Relaxed surfaces of PdCs8I6 (I4/mmm)

Miller indices refer to the conventional cell with roughly a = 12.7 Å, c = 8.9 Å. A slab's termination, or an adsorbate's site, needn't be the most stable one. Unless it was free, the lattice is the bulk crystal's, which may come from another functional.

A (211) slab (24 Cs, 18 I and 3 Pd atoms), relaxed in r2SCAN+rVV10 with the first 15 atoms held:
45
Lattice="10.0026 0 0 3.7738 15.0797 0 0 0 29.8714" pbc="T T F"
Cs 3.101 2.955 12.981
I 3.639 6.761 13.051
Cs 5.051 10.479 13.057
I 5.85 14.22 13.442
Cs 8.951 12.09 14.236
I 6.039 0.992 14.346
Pd 7.926 8.532 14.346
Cs 6.902 4.973 14.457
I 10.003 2.844 15.251
Cs 10.802 6.584 15.636
I 12.213 10.302 15.642
Cs 12.752 14.108 15.712
Cs 5.051 7.892 16.593
I 3.963 4.266 16.742
Cs 2.876 0.639 16.891
I 11.626 14.938 8.138
Cs 9.337 3.369 8.181
Cs 10.86 11.189 8.3
I 9.952 7.228 8.726
Cs 3.203 5.368 9.389
I 3.928 9.496 9.5
Cs 4.863 13.571 9.581
Pd 1.882 2.15 10.024
Cs 4.959 0.238 10.574
I 7.921 11.429 10.596
I 6.492 3.887 10.819
Cs 6.923 7.692 10.859
Cs 9.131 1.279 11.812
Cs 10.822 9.076 11.982
I 11.929 12.706 12.001
Cs 8.874 9.544 17.476
Cs 7.051 2.015 17.73
I 9.461 13.349 17.966
I 8.008 5.72 18.474
Cs 0.993 3.32 19.046
Pd 3.792 14.977 19.084
I 11.793 7.549 19.274
Cs 12.597 11.4 19.276
I 5.892 9.56 20.005
Cs 4.773 5.684 20.223
I 4.371 1.961 20.641
Cs 6.676 13.401 20.618
Cs 11.239 14.861 21.191
Cs 8.933 8.066 21.524
I 9.925 11.516 22.102

A (301) slab (48 Cs, 36 I and 6 Pd atoms), relaxed in r2SCAN+rVV10 with the first 36 atoms held:
90
Lattice="16.3155 0 0 6.5967 23.234 0 0 0 27.9333" pbc="T T F"
Cs 2.898 1.212 12.003
Cs 14.354 12.829 12.003
I 10.067 4.211 12.06
Cs 17.236 7.21 12.118
I 5.208 15.828 12.06
Cs 12.377 18.827 12.118
Cs 13.418 2.146 13.117
Cs 10.949 8.047 13.117
Cs 8.558 13.763 13.117
Cs 6.09 19.664 13.117
I 3.819 4.731 13.247
I 17.506 11.014 13.247
I 15.275 16.348 13.247
I 12.647 22.631 13.247
Cs 4.326 8.634 13.818
Cs 15.782 20.251 13.818
Pd 0 0 13.967
I 13.886 5.808 13.967
Pd 11.456 11.617 13.967
I 9.026 17.425 13.967
Cs 7.13 2.983 14.115
Cs 18.587 14.6 14.115
I 10.266 0.603 14.686
I 7.637 6.886 14.686
I 5.406 12.22 14.686
I 19.093 18.503 14.686
Cs 16.822 3.57 14.817
Cs 14.354 9.471 14.817
Cs 11.963 15.187 14.817
Cs 9.495 21.088 14.817
Cs 10.535 4.407 15.815
Cs 5.676 16.024 15.815
I 17.705 7.406 15.873
Cs 8.558 10.405 15.931
I 12.845 19.023 15.873
Cs 20.014 22.022 15.931
I 14.076 12.695 8.142
Cs 6.529 9.56 8.296
Cs 17.929 21.142 8.305
Cs 17.037 10.634 9.223
Cs 14.668 16.231 9.212
Cs 3.27 5.239 9.349
I 9.71 7.921 9.432
I 7.637 12.954 9.429
Cs 12.602 21.894 9.361
I 12.484 1.303 9.461
I 21.168 19.621 9.456
I 5.905 2.466 9.815
Cs 12.871 5.425 9.966
Cs 8.013 16.953 9.956
Cs 11.105 11.459 10.102
I 17.709 14.227 10.144
Pd 3.989 8.39 10.204
Pd 15.394 20.203 10.257
Cs 22.411 23.033 10.373
I 16.402 3.644 10.73
I 9.256 20.739 10.735
I 14.101 8.948 10.882
I 11.418 15.377 10.884
Cs 9.135 0.682 11.059
Cs 6.899 6.06 11.064
Cs 4.349 12.177 11.081
Cs 18.319 17.748 11.078
Cs 4.593 5.486 16.855
Cs 18.563 11.057 16.852
Cs 16.013 17.174 16.869
Cs 13.777 22.552 16.874
I 11.494 7.857 17.05
I 8.811 14.286 17.051
I 13.657 2.495 17.198
I 6.51 19.59 17.203
Cs 0.501 0.201 17.56
Pd 7.518 3.031 17.676
Pd 18.923 14.843 17.729
I 5.203 9.007 17.79
Cs 11.807 11.775 17.832
Cs 14.899 6.281 17.977
Cs 10.042 17.809 17.968
I 17.007 20.768 18.118
I 1.744 3.613 18.477
I 15.275 10.28 18.504
I 13.202 15.312 18.502
I 10.428 21.931 18.472
Cs 10.31 1.34 18.572
Cs 19.642 17.995 18.584
Cs 8.244 7.003 18.721
Cs 5.875 12.6 18.71
Cs 4.983 2.092 19.628
Cs 16.383 13.673 19.638
I 8.836 10.539 19.791

A (211) slab (48 Cs, 36 I and 6 Pd atoms), relaxed in r2SCAN+rVV10 with the first 36 atoms held:
90
Lattice="15.5448 0 0 -4.8567 19.4067 0 0 0 30.7524" pbc="T T F"
Cs 14.226 2.634 12.832
Cs 11.798 12.338 12.832
I 10.444 2.809 12.981
I 8.016 12.512 12.981
Cs 6.662 2.984 13.13
Cs 4.234 12.687 13.13
Cs -1.237 8.945 14.011
Cs -3.665 18.649 14.011
Cs 6.535 8.88 14.087
I 2.586 9.347 14.081
Cs 4.107 18.584 14.087
I 0.157 19.05 14.081
I 10.358 9.013 14.472
I 7.93 18.716 14.472
Cs 9.045 5.488 15.265
Cs 6.617 15.192 15.265
Pd 5.344 5.618 15.376
I 13.116 5.618 15.376
Pd 2.916 15.321 15.376
I 10.688 15.321 15.376
Cs 1.643 5.748 15.487
Cs -0.785 15.451 15.487
I 0.33 2.223 16.28
I -2.098 11.926 16.28
I 8.103 1.889 16.672
Cs 11.925 2.29 16.742
Cs 4.153 2.355 16.666
I 5.674 11.593 16.672
Cs 9.497 11.994 16.742
Cs 1.724 12.059 16.666
Cs 4.026 8.252 17.623
Cs 1.597 17.956 17.623
I 0.244 8.427 17.772
I -2.185 18.13 17.772
Cs 12.006 8.601 17.92
Cs 9.578 18.305 17.92
I -0.389 16.484 7.918
Cs -1.637 7.359 8.605
Cs -3.962 16.932 8.577
I 12.514 3.844 9.087
Cs -1.46 13.028 9.132
Cs 0.776 2.846 9.197
I 10.13 13.437 9.157
Cs 8.563 3.501 9.271
Cs 6.222 13.123 9.364
I 4.595 3.448 9.769
I 2.351 12.977 9.768
Cs -0.888 19.2 10.424
I 7.872 0.159 10.54
Cs 1.504 9.525 10.539
I 5.415 9.669 10.481
Cs 11.847 0.149 10.589
Cs 9.451 9.856 10.609
Pd 0.042 0.04 10.745
Pd -2.283 9.641 10.681
I 5.663 16.072 11.533
I 0.397 5.92 11.617
I 8.119 6.359 11.578
Cs 1.738 16.153 11.599
I -2.162 15.661 11.876
Cs 11.864 6.336 11.974
Cs 4.276 6.372 12.038
Cs 9.426 16.059 11.96
Cs 6.412 4.864 18.714
Cs -1.175 4.9 18.779
Cs -3.595 14.583 18.792
I 7.994 14.982 18.876
I 10.291 5.316 19.135
I 2.569 4.877 19.175
Cs 4.093 14.489 19.153
I 0.168 14.57 19.22
Pd 10.646 11.196 20.007
Cs 1.238 1.38 20.143
Pd 12.971 1.595 20.072
Cs 9.184 1.711 20.213
Cs -1.159 11.087 20.163
I 2.816 11.077 20.212
I 5.273 1.567 20.272
Cs 6.719 11.442 20.328
I 6.093 7.788 20.983
I 3.481 17.666 20.985
Cs -0.391 17.52 21.389
Cs 2.125 7.735 21.482
Cs 9.912 8.39 21.555
I -4.298 17.205 21.596
Cs 7.292 17.615 21.62
I -1.826 7.392 21.665
Cs 12.325 3.877 22.148
Cs 9.793 13.711 22.176
I 6.221 14.159 22.834

A (312) slab (32 Cs, 24 I and 4 Pd atoms), relaxed in r2SCAN+rVV10 with the first 24 atoms held:
60
Lattice="10.0026 0 0 1.6976 24.0926 0 0 0 28.6993" pbc="T T F"
Pd 7.926 9.314 12.065
I 5.85 15.068 12.31
Cs 6.874 18.899 12.616
Cs 8.951 12.824 12.664
Cs 0.799 7.149 12.941
Cs 2.876 1.073 12.989
I 7.413 22.615 13.442
I 3.963 4.657 13.564
I 9.813 16.703 13.564
I 2.211 10.792 13.687
Cs 5.051 8.241 14.139
Cs 7.127 2.165 14.187
Cs 2.749 14.507 14.512
Cs 10.676 20.583 14.464
I 3.774 18.338 14.819
Pd 0 0 15.063
I 7.926 5.754 15.308
Cs 8.951 9.585 15.615
Cs 1.024 3.51 15.663
Cs 4.573 21.927 15.94
Cs 6.65 15.852 15.988
I 9.49 13.301 16.44
I 1.887 7.389 16.563
I 7.737 19.436 16.563
Cs 3.154 20.565 8.153
Cs 4.917 15.362 8.523
I 7.757 12.958 8.761
I 3.736 24.062 9.346
Pd 5.458 18.686 9.428
Cs 7.003 22.142 9.664
Cs 2.951 3.869 9.753
Cs 10.351 10.306 9.911
Cs 8.714 16.465 9.898
I 3.425 7.716 10.194
I 1.879 13.976 10.298
I 6.023 1.903 10.473
I 10.22 20.128 10.536
Cs 5.19 11.122 10.907
Cs 6.886 5.922 11.348
Cs 2.917 17.489 11.367
Cs 10.724 23.925 11.617
I 9.939 3.567 11.877
I 4.31 1.457 16.646
Cs 10.864 16.99 17.111
Cs 8.834 23.088 17.09
Cs 2.72 11.023 17.423
Cs 4.628 5.167 17.546
I 5.934 9.011 17.868
Pd 3.769 14.706 17.869
I 1.731 20.608 18.341
Cs 1.391 0.258 18.716
Cs 4.767 18.144 18.713
Cs 9.134 6.929 19.02
Cs 6.696 12.652 19.054
I 1.306 3.896 19.424
I 5.875 21.942 19.64
I 8.129 16.193 19.8
I 9.878 10.514 19.878
Cs 1.248 13.969 19.934
Cs 8.72 19.797 20.302

A (100) slab (16 Cs, 12 I and 2 Pd atoms), relaxed in r2SCAN+rVV10 with the first 15 atoms held:
30
Lattice="9.1144 0 0 0 12.5924 0 0 0 26.0814" pbc="T T F"
Pd 0 0 11.595
Cs 2.032 3.098 11.595
Cs 7.083 3.098 11.595
I 0 6.296 11.595
I 4.557 6.296 11.595
Cs 2.032 9.494 11.595
Cs 7.083 9.494 11.595
I 4.557 2.891 14.486
I 4.557 9.701 14.486
Cs 2.032 0 14.693
Cs 7.083 0 14.693
Cs 2.525 6.296 14.793
Cs 6.589 6.296 14.793
I 0 3.405 15
I 0 9.187 15
I 0 3.283 8.212
I 0 9.31 8.212
Cs 2.345 6.296 8.494
Cs 6.769 6.296 8.494
Cs 2.025 0 8.56
Cs 7.09 0 8.56
I 4.557 2.886 8.717
I 4.557 9.706 8.717
Pd 4.557 6.296 17.546
I 4.557 0 17.931
Cs 2.505 3.184 17.858
Cs 6.61 3.184 17.858
Cs 2.505 9.409 17.858
Cs 6.61 9.409 17.858
I 0 0 18.004

A (101) slab (32 Cs, 24 I and 4 Pd atoms), relaxed in r2SCAN+rVV10 with the first 22 atoms held:
60
Lattice="10.0026 0 0 -4.1525 19.5695 0 0 0 31.1466" pbc="T T F"
Cs -0.799 4.763 13.757
Cs 3.101 9.578 13.757
Cs -2.876 14.548 13.757
Cs 1.024 19.363 13.757
I 2.076 2.039 14.108
I 6.363 7.331 14.108
I 0 11.823 14.108
I 4.287 17.115 14.108
Cs 3.101 5.591 15.573
Cs 1.024 15.376 15.573
I 6.039 3.21 15.803
I 3.963 12.995 15.803
Cs 8.978 0.83 16.032
Cs 6.902 10.615 16.032
I 0 4.382 17.498
I 3.639 8.875 17.498
I -2.076 14.167 17.498
I 1.563 18.66 17.498
Cs 2.876 1.657 17.849
Cs 6.902 6.628 17.849
Cs 0.799 11.442 17.849
Cs 4.826 16.412 17.849
I 0.05 0.029 8.375
I -2.03 9.663 8.389
Cs 7.196 2.28 8.451
Cs 0.899 7.462 8.736
Cs -1.235 17.114 8.792
I 4.185 0.926 10.058
I 7.899 5.493 10.068
I 2.06 10.682 10.159
I 5.826 15.32 10.161
Cs -1.159 12.825 10.322
Cs 5.071 8.27 10.352
Cs 1.14 3.228 10.533
Cs 2.96 17.748 10.527
Pd 2.101 6.304 11.965
Cs -0.863 8.811 11.965
Pd 0.019 16.302 12.014
Cs -2.934 18.568 11.956
I 8.105 1.529 12.125
Cs 2.945 13.746 12.169
Cs 4.972 4.156 12.264
I 6.058 11.299 12.277
Pd 7.904 9.833 19.239
Cs 4.955 12.213 19.404
Cs 6.945 2.484 19.469
I 3.901 4.971 19.542
Cs -1.244 17.155 19.516
Pd 9.939 0.028 19.624
I 1.782 14.724 19.592
Cs 0.639 7.654 19.848
Cs 1.018 3.184 21.024
Cs 3.039 17.899 21.034
Cs 5.411 8.215 21.147
Cs -1.004 12.438 21.216
I 4.182 0.628 21.576
I 8.08 5.415 21.559
I 2.326 10.54 21.555
I 6.123 15.324 21.58
Cs -3.193 18.786 22.665

A (310) slab (24 Cs, 18 I and 3 Pd atoms), relaxed in r2SCAN+rVV10 with the first 19 atoms held:
45
Lattice="9.1144 0 0 4.5572 19.9103 0 0 0 28.3896" pbc="T T F"
Cs 2.525 5.025 12.235
Cs 6.589 5.025 12.235
Cs 7.083 14.949 12.172
Cs 11.146 14.949 12.172
I 4.557 17.757 12.89
Pd 4.557 7.964 13.215
I 9.114 18.082 13.54
Cs 2.525 10.903 14.195
Cs 6.589 10.903 14.195
Cs 2.032 0.98 14.258
Cs 7.083 0.98 14.258
I 9.114 4.307 15.044
I 4.557 13.937 15.206
I 9.114 13.937 15.206
I 4.557 3.657 15.369
Cs 2.525 6.984 16.154
Cs 6.589 6.984 16.154
Cs 6.589 16.971 16.218
Cs 11.64 16.971 16.218
Cs 1.998 3.647 8.416
Cs 10.289 13.618 8.378
I 4.565 6.148 8.989
Pd 9.301 16.27 9.687
I 9.112 6.466 9.842
Cs 7.055 18.758 10.269
Cs 11.221 18.956 10.264
Cs 6.49 9.035 10.366
Cs 2.606 8.971 10.48
I 4.426 12.33 10.747
I 4.434 1.982 11.021
I 9.126 1.935 11.071
I 9.089 11.585 11.369
I 9.067 9.871 17.019
Pd 8.849 0.152 17.154
I 4.603 10.095 17.532
Cs 7.072 3.039 18.072
Cs 7.019 13.047 18.104
Cs 2.079 2.87 18.153
Cs 11.311 13.005 18.155
I 9.239 16.261 19.011
I 9.228 5.835 19.147
I 4.583 5.626 19.218
I 4.662 15.502 19.354
Cs 12.156 18.637 19.948
Cs 6.856 8.396 20.048

A (112) slab (24 Cs, 18 I and 3 Pd atoms), relaxed in r2SCAN+rVV10 with the first 19 atoms held:
45
Lattice="10.0026 0 0 0 17.8083 0 0 0 28.1107" pbc="T T F"
Cs 7.127 2.191 11.807
Cs 7.127 15.618 11.807
Cs 6.902 6.714 12.247
Cs 6.902 11.095 12.247
I 3.639 8.904 12.859
I 3.963 4.452 13.025
I 3.963 13.356 13.025
I 4.287 0 13.191
Cs 1.024 2.191 13.803
Cs 1.024 15.618 13.803
Cs 0.799 6.714 14.243
Cs 0.799 11.095 14.243
I 7.926 4.088 15.053
Pd 7.926 8.904 15.053
I 7.926 13.72 15.053
Cs 5.051 6.714 15.864
Cs 5.051 11.095 15.864
Cs 4.826 2.191 16.303
Cs 4.826 15.618 16.303
Cs 8.817 2.29 8.29
Cs 8.817 15.519 8.29
I 5.867 0 8.813
I 5.857 4.337 8.974
I 5.857 13.471 8.974
I 6.129 8.904 9.272
Cs 3.225 6.641 9.881
Cs 3.225 11.168 9.881
Cs 2.988 2.113 10.179
Cs 2.988 15.695 10.179
Pd 0.049 0 10.827
I 0.073 4.714 10.926
I 0.073 13.095 10.926
I 2.135 8.904 17.141
I 1.835 4.339 17.227
I 1.835 13.47 17.227
I 1.616 0 17.294
Cs 9.003 6.804 17.703
Cs 9.003 11.005 17.703
Cs 8.632 2.25 18.345
Cs 8.632 15.558 18.345
Pd 5.977 0 18.696
I 6.117 4.924 19.143
I 6.117 12.884 19.143
Cs 3.705 2.29 19.948
Cs 3.705 15.518 19.948

A (110) slab (16 Cs, 12 I and 2 Pd atoms), relaxed in r2SCAN+rVV10:
30
Lattice="9.1144 0 0 4.5572 8.9042 0 0 0 34.1883" pbc="T T F"
I 9.114 4.347 8.38
I 4.557 0.136 9.171
Cs 6.704 6.539 10.286
Cs 11.525 6.539 10.286
Cs 1.941 2.162 10.631
Cs 7.173 2.162 10.631
I 4.557 4.152 12.558
Pd 4.557 8.864 12.575
I 9.114 4.862 12.764
Cs 2.052 2.247 14.846
Cs 7.062 2.247 14.846
Cs 6.582 6.787 14.805
Cs 11.647 6.787 14.805
I 4.557 0.046 16.752
I 4.557 4.481 17.04
I 9.114 4.481 17.149
I 9.114 0.046 17.436
Cs 2.505 2.247 19.342
Cs 6.609 2.247 19.342
Cs 7.089 6.787 19.383
Cs 11.139 6.787 19.383
I 4.557 4.862 21.424
I 9.114 4.152 21.631
Pd 9.114 8.864 21.614
Cs 2.616 2.162 23.558
Cs 6.499 2.162 23.558
Cs 6.968 6.539 23.903
Cs 11.261 6.539 23.903
I 9.114 0.136 25.017
I 4.557 4.347 25.808

A (321) slab (64 Cs, 48 I and 8 Pd atoms), relaxed in r2SCAN+rVV10 with the first 38 atoms held:
120
Lattice="20.0052 0 0 -0.3787 22.152 0 0 0 29.5239" pbc="T T F"
Cs 4.798 16.412 13.004
Cs 14.801 16.412 13.004
Pd 0 0 13.131
Pd 10.003 0 13.131
I -0.189 11.076 13.131
I 9.813 11.076 13.131
Cs 4.826 5.74 13.259
Cs 14.828 5.74 13.259
I 4.287 2.009 14.013
I 14.29 2.009 14.013
Cs 8.6 18.702 14.009
Cs 18.602 18.702 14.009
Cs 8.726 7.568 14.061
Cs 18.728 7.568 14.061
I 3.774 12.787 14.28
I 13.776 12.787 14.28
Cs 2.974 9.052 14.713
Cs 12.977 9.052 14.713
I 7.737 14.791 14.762
I 17.74 14.791 14.762
Cs 2.497 20.529 14.811
Cs 12.5 20.529 14.811
I 1.698 16.794 15.244
I 11.7 16.794 15.244
I 1.563 5.42 15.511
I 11.566 5.42 15.511
Cs 6.874 10.88 15.515
Cs 16.877 10.88 15.515
Cs 6.748 22.014 15.463
Cs 16.751 22.014 15.463
Cs 1.024 1.689 16.265
Cs 11.027 1.689 16.265
Pd 5.85 7.429 16.393
Pd 15.853 7.429 16.393
I 5.661 18.505 16.393
I 15.663 18.505 16.393
Cs 0.673 13.169 16.52
Cs 10.676 13.169 16.52
Cs 11.236 15.526 8.116
Cs 1.105 15.562 8.12
I 15.287 21.342 8.153
I 9.879 1.581 8.83
I 0.07 1.651 8.812
I 9.531 12.395 8.773
I 19.562 12.388 8.812
Cs 5.23 17.499 8.944
Cs 4.918 6.795 9.095
Cs 14.922 6.981 9.075
Cs 15.158 17.779 9.054
I 13.972 3.693 9.839
I 4.107 3.444 9.888
Cs 8.994 8.958 9.974
Cs 18.991 8.952 9.963
Pd 3.642 14.987 10.139
Cs 18.438 20.634 10.126
Pd 13.612 14.921 10.193
Cs 8.795 20.585 10.398
Cs 12.984 0.238 10.612
I 8.457 16.786 10.552
I 18.45 16.82 10.557
Cs 2.792 11.475 10.71
Cs 12.773 11.475 10.715
Cs 16.961 1.779 10.933
Cs 2.67 0.195 10.978
I 7.886 5.52 11.022
I 17.855 5.54 11.004
Cs 7.13 1.807 11.349
I 2.013 7.506 11.335
I 12.022 7.535 11.344
Cs 6.809 13.194 11.342
Cs 16.741 13.255 11.296
I 5.811 9.463 11.854
I 15.847 9.504 11.885
I 5.293 20.073 11.888
Cs 0.971 3.639 11.959
Cs 11.008 3.571 12.019
Cs 0.863 14.591 12.341
I 15.315 20.062 12.278
Cs 10.898 14.58 12.351
I 10.161 9.52 17.246
Cs 4.608 14.99 17.183
Cs 14.578 15.001 17.173
Cs 14.847 3.858 17.505
Cs 4.879 3.79 17.565
I 0.179 9.508 17.636
I 9.63 20.077 17.639
I -0.34 20.119 17.67
Cs 18.726 5.622 18.175
Cs 8.736 16.326 18.227
Cs 18.668 16.388 18.182
I 13.455 22.046 18.18
I 3.459 22.075 18.189
I 8 1.889 18.52
I 17.969 1.909 18.502
Cs 3.18 7.234 18.546
Cs 8.894 5.65 18.591
Cs 2.679 18.106 18.814
Cs 12.703 18.106 18.809
Cs 12.872 7.191 18.912
I 7.027 12.761 18.967
I 17.02 12.795 18.972
Cs 16.682 8.997 19.126
Pd 11.865 14.66 19.331
Cs 7.038 8.948 19.398
Pd 1.83 14.594 19.385
I 1.743 3.985 19.636
Cs 6.486 20.629 19.561
Cs 16.483 20.623 19.55
I 11.884 3.737 19.685
Cs 10.934 0.449 20.449
Cs 0.932 0.634 20.429
Cs 10.319 11.802 20.47
Cs 0.241 12.082 20.58
I 5.78 5.779 20.712
I 15.977 5.849 20.694
I 5.915 17.193 20.712
I 15.945 17.186 20.751
I 10.19 8.24 21.371
Cs 4.367 14.02 21.404
Cs 14.241 14.055 21.408
